Relaxed crystal structures

ScIrO4 (P21/c), relaxed in r2SCAN+rVV10:
{"group": "P2_1/c", "cell": {"a": 7.347, "b": 5.136, "c": 7.152, "beta": 100.09}, "sites": [["Sc", "4e", 0.1587, 0.2397, 0.3596], ["Ir", "4e", 0.3333, 0.7418, 0.1956], ["O", "4e", 0.0956, 0.5639, 0.1897], ["O", "4e", 0.2011, 0.0559, 0.1038], ["O", "4e", 0.3256, 0.5986, 0.9419], ["O", "4e", 0.4334, 0.0931, 0.81]]}

Sc2Cr3O12 (R-3), relaxed in r2SCAN+rVV10:
{"group": "R-3", "cell": {"a": 8.992, "c": 23.658}, "sites": [["Sc", "6c", 0, 0, 0.1438], ["Sc", "6c", 0, 0, 0.3601], ["Cr", "18f", 0.2819, -0.0021, 0.2493], ["O", "18f", 0.1421, -0.0676, 0.1978], ["O", "18f", 0.1886, 0.0023, 0.308], ["O", "18f", 0.4436, 0.1903, 0.236], ["O", "18f", 0.3526, -0.1368, 0.256]]}

Mn2Sc2SiO12 (P-1), relaxed in r2SCAN+rVV10:
{"group": "P-1", "cell": {"a": 9.194, "b": 9.37, "c": 9.454, "alpha": 57.36, "beta": 57.85, "gamma": 57.39}, "sites": [["Sc", "2i", 0.1758, 0.1045, 0.1486], ["Sc", "2i", 0.3794, 0.3338, 0.3636], ["Si", "2i", 0.5302, 0.9704, 0.2503], ["Mn", "2i", 0.2419, 0.5391, 0.9767], ["Mn", "2i", 0.9506, 0.2639, 0.5204], ["O", "2i", 0.3366, 0.9735, 0.2817], ["O", "2i", 0.4897, 0.1555, 0.2628], ["O", "2i", 0.6783, 0.9623, 0.0555], ["O", "2i", 0.6126, 0.7938, 0.4026], ["O", "2i", 0.2499, 0.34, 1.0394], ["O", "2i", 0.3006, 0.5413, 0.1063], ["O", "2i", 0.0383, 0.6798, 0.9843], ["O", "2i", 0.3806, 0.5924, 0.7761], ["O", "2i", 0.9582, 0.2444, 0.359], ["O", "2i", 0.1025, 0.3432, 0.451], ["O", "2i", 0.9873, 0.0703, 0.6781], ["O", "2i", 0.7537, 0.4004, 0.5958]]}

MnScCrO8 (Pmmn), relaxed in r2SCAN+rVV10:
{"group": "Pmmn", "origin": 1, "cell": {"a": 5.604, "b": 6.808, "c": 9.734}, "sites": [["Sc", "2a", 0, 0, 0.1772], ["Cr", "2b", 0, 0.5, 0.0717], ["Mn", "2b", 0, 0.5, 0.577], ["O", "4e", 0, 0.3049, 0.1695], ["O", "4f", 0.2615, 0, 0.0249], ["O", "4f", 0.2641, 0, 0.3263], ["O", "4e", 0, 0.312, 0.4848]]}

BiScCrO7 (P-3), relaxed in r2SCAN+rVV10:
{"group": "P-3", "cell": {"a": 5.437, "c": 11.064}, "sites": [["Sc", "2c", 0, 0, 0.2229], ["Bi", "2d", "1/3", "2/3", -0.0048], ["Cr", "2d", "2/3", "1/3", 0.3667], ["O", "6g", 0.3393, -0.0077, 0.1011], ["O", "6g", 0.3507, 0.2633, 0.3145], ["O", "2d", "2/3", "1/3", 0.5081]]}

Sc2Cr2GeO11 (R-3), relaxed in r2SCAN+rVV10:
{"group": "R-3", "cell": {"a": 5.245, "c": 61.897}, "sites": [["Sc", "6c", 0, 0, 0.3333], ["Sc", "6c", 0, 0, 0.4482], ["Ge", "6c", 0, 0, 0.0272], ["Cr", "6c", 0, 0, 0.083], ["Cr", "6c", 0, 0, 0.8069], ["O", "6c", 0, 0, 0.0551], ["O", "6c", 0, 0, 0.8321], ["O", "18f", 0.3194, 0.3194, 0.018], ["O", "18f", 0.6848, 0.7452, 0.0916], ["O", "18f", 0.3877, 0.368, 0.1309]]}

Sc4Cr5Re2O28 (P1), relaxed in r2SCAN+rVV10:
{"group": "P1", "cell": {"a": 5.525, "b": 6.729, "c": 17.04, "alpha": 98.67, "beta": 81.3, "gamma": 91.81}, "sites": [["Sc", "1a", 0.996, 0.036, 0.088], ["Sc", "1a", 0.6043, 0.4628, 0.8873], ["Sc", "1a", 0.117, 1.0519, 0.5535], ["Sc", "1a", 0.6801, 0.4825, 0.3569], ["Cr", "1a", 0.5536, 0.9735, 0.9455], ["Cr", "1a", 0.0485, 0.521, 0.0242], ["Cr", "1a", 0.4485, 0.1467, 0.2215], ["Cr", "1a", 0.6698, 0.9936, 0.4098], ["Cr", "1a", 0.1327, 0.5234, 0.4803], ["Re", "1a", 0.145, 0.4608, 0.7382], ["Re", "1a", 0.5767, 0.9093, 0.6778], ["O", "1a", 0.263, -0.004, -0.0174], ["O", "1a", 0.7138, -0.0438, 0.0164], ["O", "1a", 0.6506, 0.1692, 0.9026], ["O", "1a", 0.5954, 0.767, 0.8796], ["O", "1a", 0.9406, 0.3333, 0.0695], ["O", "1a", 1.0319, 0.7269, 0.089], ["O", "1a", 0.3367, 0.4822, 0.985], ["O", "1a", 0.8915, 0.5442, 0.9519], ["O", "1a", 0.2687, 0.1471, 0.152], ["O", "1a", 0.7174, 0.0467, 0.1818], ["O", "1a", 0.5011, 0.3826, 0.2653], ["O", "1a", 0.3201, 1.0207, 0.2868], ["O", "1a", 0.3386, 0.4454, 0.8086], ["O", "1a", 0.8548, 0.388, 0.7791], ["O", "1a", 0.239, 0.3062, 0.6485], ["O", "1a", 0.125, 0.7024, 0.7222], ["O", "1a", 0.0638, 0.7256, 0.5429], ["O", "1a", 1.0147, 0.5363, 0.3985], ["O", "1a", 0.6791, 0.7826, 0.3463], ["O", "1a", 0.4354, 0.5071, 0.457], ["O", "1a", -0.155, -0.0276, 0.4766], ["O", "1a", 0.021, 0.3313, 0.5219], ["O", "1a", 0.3892, 0.0344, 0.456], ["O", "1a", 0.7633, 0.1829, 0.3629], ["O", "1a", 0.4033, 0.9314, 0.6024], ["O", "1a", 0.8562, 1.0356, 0.655], ["O", "1a", 0.4332, 1.0259, 0.7674], ["O", "1a", 0.6282, 0.6618, 0.6821]]}

MnSc4Cr5ReO28 (P1), relaxed in r2SCAN+rVV10:
{"group": "P1", "cell": {"a": 5.406, "b": 6.761, "c": 17.531, "alpha": 104.81, "beta": 79.93, "gamma": 90.42}, "sites": [["Sc", "1a", 0.996, 0.036, 0.088], ["Sc", "1a", 0.6268, 0.3958, 0.8918], ["Sc", "1a", 0.237, 0.7419, 0.5205], ["Sc", "1a", 0.8473, 0.1041, 0.3153], ["Cr", "1a", 0.5659, 0.9246, 0.9457], ["Cr", "1a", 0.055, 0.5044, 0.0337], ["Cr", "1a", 0.4224, 0.1829, 0.2112], ["Cr", "1a", 0.8013, 0.6447, 0.3749], ["Cr", "1a", 0.2507, 0.2053, 0.459], ["Re", "1a", 0.1777, 0.3888, 0.7531], ["Mn", "1a", 0.6881, 0.7729, 0.6581], ["O", "1a", 0.2634, 0.9596, 0.9809], ["O", "1a", 0.7204, 0.9354, 0.019], ["O", "1a", 0.6678, 0.0999, 0.9001], ["O", "1a", 0.616, 0.6984, 0.8827], ["O", "1a", 0.9332, 0.3357, 0.0804], ["O", "1a", 0.0308, 0.7345, 0.0954], ["O", "1a", 0.3524, 0.4472, 0.9961], ["O", "1a", 0.9075, 0.5011, 0.9596], ["O", "1a", 0.3268, 0.1615, 0.126], ["O", "1a", 0.7307, 0.0895, 0.2001], ["O", "1a", 0.4079, 0.4146, 0.2576], ["O", "1a", 0.2212, 0.0541, 0.2596], ["O", "1a", 0.3472, 0.3504, 0.8252], ["O", "1a", 0.8694, 0.3163, 0.7814], ["O", "1a", 0.3061, 0.2423, 0.6609], ["O", "1a", 0.174, 0.6397, 0.7522], ["O", "1a", 0.9719, 0.714, 0.4451], ["O", "1a", 0.8893, 0.4143, 0.3207], ["O", "1a", 0.8265, 0.8028, 0.3168], ["O", "1a", 0.5092, 0.6458, 0.418], ["O", "1a", 0.9957, 0.1602, 0.4205], ["O", "1a", 0.2206, 0.4351, 0.5208], ["O", "1a", 0.2882, 0.0361, 0.5078], ["O", "1a", 0.4933, 0.1876, 0.3864], ["O", "1a", 0.5139, 0.7686, 0.5912], ["O", "1a", 0.968, 0.8403, 0.6246], ["O", "1a", 0.5747, 0.9308, 0.7382], ["O", "1a", 0.7069, 0.5539, 0.6723]]}

Sc2Cr3O12 (Fmm2), relaxed in r2SCAN+rVV10:
{"group": "Fmm2", "cell": {"a": 5.714, "b": 18.523, "c": 8.485}, "sites": [["Sc", "8c", 0, 0.0945, 0], ["Cr", "4a", 0, 0, 0.3682], ["Cr", "8c", 0, 0.1687, 0.6421], ["O", "8c", 0, 0.0697, 0.2555], ["O", "8c", 0, 0.0978, 0.7629], ["O", "8c", 0, 0.2404, 0.7391], ["O", "8d", 0.248, 0, 0.4776], ["O", "16e", 0.2366, 0.1632, 0.5285]]}

Sc2CrMo2O12 (Fmm2), relaxed in r2SCAN+rVV10:
{"group": "Fmm2", "cell": {"a": 5.841, "b": 18.732, "c": 8.668}, "sites": [["Sc", "8c", 0, 0.0925, 0], ["Cr", "4a", 0, 0, 0.3647], ["Mo", "8c", 0, 0.1719, 0.6413], ["O", "8c", 0, 0.0687, 0.2531], ["O", "8c", 0, 0.0971, 0.77], ["O", "8c", 0, 0.2496, 0.7409], ["O", "8d", 0.2424, 0, 0.4727], ["O", "16e", 0.2484, 0.1624, 0.5221]]}

Sc2Cr3O12 (Pbcn), relaxed in r2SCAN+rVV10:
{"group": "Pbcn", "cell": {"a": 12.514, "b": 9.234, "c": 9.25}, "sites": [["Sc", "8d", 0.3794, 0.2486, 0.459], ["Cr", "4c", 0, 0.4736, 0.25], ["Cr", "8d", 0.3529, 0.406, 0.1221], ["O", "8d", 0.1464, 0.0821, 0.1023], ["O", "8d", 0.0492, 0.3726, 0.1211], ["O", "8d", 0.2694, 0.3343, 0.0066], ["O", "8d", 0.4057, 0.0771, 0.3151], ["O", "8d", 0.472, 0.3408, 0.0918], ["O", "8d", 0.3158, 0.3677, 0.2872]]}

Sc2Cr3O12 (P-1), relaxed in r2SCAN+rVV10:
{"group": "P-1", "cell": {"a": 5.282, "b": 6.745, "c": 14.302, "alpha": 93.34, "beta": 90.79, "gamma": 92.86}, "sites": [["Sc", "2i", 0.2442, 0.7744, 0.1142], ["Sc", "2i", 0.2313, 0.7183, 0.3818], ["Cr", "2i", 0.2748, 0.2717, 0.0552], ["Cr", "2i", 0.7533, 0.8611, 0.2596], ["Cr", "2i", 0.2786, 0.2427, 0.4473], ["O", "2i", 0.1738, 0.0769, 0.1098], ["O", "2i", 0.2906, 0.4727, 0.1264], ["O", "2i", 0.5568, 0.2378, 0.0133], ["O", "2i", 0.0785, 0.3029, 0.9685], ["O", "2i", 0.6067, 0.8844, 0.1595], ["O", "2i", 0.0538, 0.7702, 0.2464], ["O", "2i", 0.7778, 0.0681, 0.3153], ["O", "2i", 0.5756, 0.7034, 0.3164], ["O", "2i", 0.5597, 0.2952, 0.4935], ["O", "2i", 0.2828, 0.0265, 0.3906], ["O", "2i", 0.201, 0.4126, 0.3757], ["O", "2i", 1.0769, 0.2364, 0.5329]]}

Sc4Cr5MoO24 (Cmm2), relaxed in r2SCAN+rVV10:
{"group": "Cmm2", "cell": {"a": 5.794, "b": 18.397, "c": 8.554}, "sites": [["Sc", "4e", 0, 0.0958, 0.997], ["Sc", "4e", 0, 0.4045, 0.5031], ["Mo", "2a", 0, 0, 0.3683], ["Cr", "2b", 0, 0.5, 0.8685], ["Cr", "4e", 0, 0.169, 0.6407], ["Cr", "4e", 0, 0.3315, 0.141], ["O", "4e", 0, 0.0745, 0.2453], ["O", "4e", 0, 0.4298, 0.7566], ["O", "4e", 0, 0.0979, 0.7604], ["O", "4e", 0, 0.4008, 0.2666], ["O", "4e", 0, 0.2415, 0.7364], ["O", "4e", 0, 0.258, 0.2328], ["O", "4d", 0.2624, 0, 0.4842], ["O", "4d", 0.2531, 0, 0.9754], ["O", "8f", 0.2331, 0.1628, 0.5278], ["O", "8f", 0.2329, 0.3379, 0.0279]]}

Sc4Cr5WO24 (Cmm2), relaxed in r2SCAN:
{"group": "Cmm2", "cell": {"a": 5.803, "b": 19.205, "c": 8.743}, "sites": [["Sc", "4e", 0, 0.0925, 0.997], ["Sc", "4e", 0, 0.4077, 0.5018], ["W", "2a", 0, 0, 0.3623], ["Cr", "2b", 0, 0.5, 0.8619], ["Cr", "4e", 0, 0.165, 0.6403], ["Cr", "4e", 0, 0.3355, 0.1404], ["O", "4e", 0, 0.0715, 0.2396], ["O", "4e", 0, 0.433, 0.7515], ["O", "4e", 0, 0.1004, 0.7665], ["O", "4e", 0, 0.3986, 0.2717], ["O", "4e", 0, 0.2372, 0.7226], ["O", "4e", 0, 0.2626, 0.2196], ["O", "4d", 0.2627, 0, 0.4764], ["O", "4d", 0.2538, 0, 0.9671], ["O", "8f", 0.233, 0.1559, 0.5308], ["O", "8f", 0.2328, 0.3445, 0.0308]]}

Sc4Cr5MoO24 (P21212), relaxed in r2SCAN+rVV10:
{"group": "P2_12_12", "cell": {"a": 9.354, "b": 12.533, "c": 9.28}, "sites": [["Sc", "4c", 0.2006, 0.373, 0.998], ["Sc", "4c", 0.2883, 0.6213, 0.494], ["Mo", "2a", 0, 0, 0.2213], ["Cr", "2b", 0, 0.5, 0.7178], ["Cr", "4c", 0.8657, 0.356, 0.1489], ["Cr", "4c", 0.6291, 0.648, 0.3453], ["O", "4c", 0.8366, 0.1548, 0.8274], ["O", "4c", 0.8671, 0.0591, 0.1136], ["O", "4c", 0.7426, 0.2784, 0.08], ["O", "4c", 0.0669, 0.4068, 0.8212], ["O", "4c", 0.845, 0.4768, 0.0869], ["O", "4c", 0.0242, 0.311, 0.1065], ["O", "4c", 0.648, 0.8561, 0.6756], ["O", "4c", 0.6264, 0.9494, 0.3833], ["O", "4c", 0.7355, 0.7292, 0.432], ["O", "4c", 0.4245, 0.5985, 0.6674], ["O", "4c", 0.658, 0.5273, 0.4048], ["O", "4c", 0.4622, 0.6809, 0.3743]]}

Sc4Cr5MoO24 (P1), relaxed in r2SCAN+rVV10:
{"group": "P1", "cell": {"a": 10.326, "b": 5.166, "c": 9.653, "alpha": 80.32, "beta": 80.32, "gamma": 111.82}, "sites": [["Sc", "1a", 0.9521, 0.9043, 0.1914], ["Sc", "1a", 0.4443, 0.896, 0.1888], ["Sc", "1a", 0.0483, 0.0969, 0.8067], ["Sc", "1a", 0.5391, 0.085, 0.8097], ["Mo", "1a", 0.8114, 0.3666, -0.0008], ["Cr", "1a", 0.3119, 0.3619, -0.0009], ["Cr", "1a", 0.5914, 0.4686, 0.334], ["Cr", "1a", 0.091, 0.467, 0.3393], ["Cr", "1a", 0.759, 0.8022, 0.6639], ["Cr", "1a", 0.261, 0.8083, 0.6594], ["O", "1a", 0.8366, 0.1707, 0.1479], ["O", "1a", 0.9109, 0.3192, 0.8506], ["O", "1a", 0.3322, 0.1792, 0.1394], ["O", "1a", 0.4024, 0.3196, 0.8588], ["O", "1a", 0.5641, 0.663, 0.195], ["O", "1a", 0.0661, 0.6591, 0.1977], ["O", "1a", 0.6619, 0.8583, 0.8024], ["O", "1a", 0.1657, 0.8581, 0.8015], ["O", "1a", 0.5099, 0.4888, 0.4809], ["O", "1a", 0.006, 0.488, 0.4842], ["O", "1a", 0.7508, 0.967, 0.5164], ["O", "1a", 0.2485, 0.9762, 0.5151], ["O", "1a", 0.8887, 0.7454, -0.0009], ["O", "1a", 0.6214, 0.2136, -0.0008], ["O", "1a", 0.3792, 0.7154, -0.0009], ["O", "1a", 0.1355, 0.2261, -0.0009], ["O", "1a", 0.7681, 0.5927, 0.319], ["O", "1a", 0.2669, 0.5955, 0.3285], ["O", "1a", 0.5332, 0.1297, 0.3196], ["O", "1a", 0.0352, 0.1269, 0.3279], ["O", "1a", 0.9282, 0.9128, 0.6791], ["O", "1a", 0.4317, 0.9249, 0.6697], ["O", "1a", 0.6941, 0.4487, 0.679], ["O", "1a", 0.1991, 0.4568, 0.6702]]}
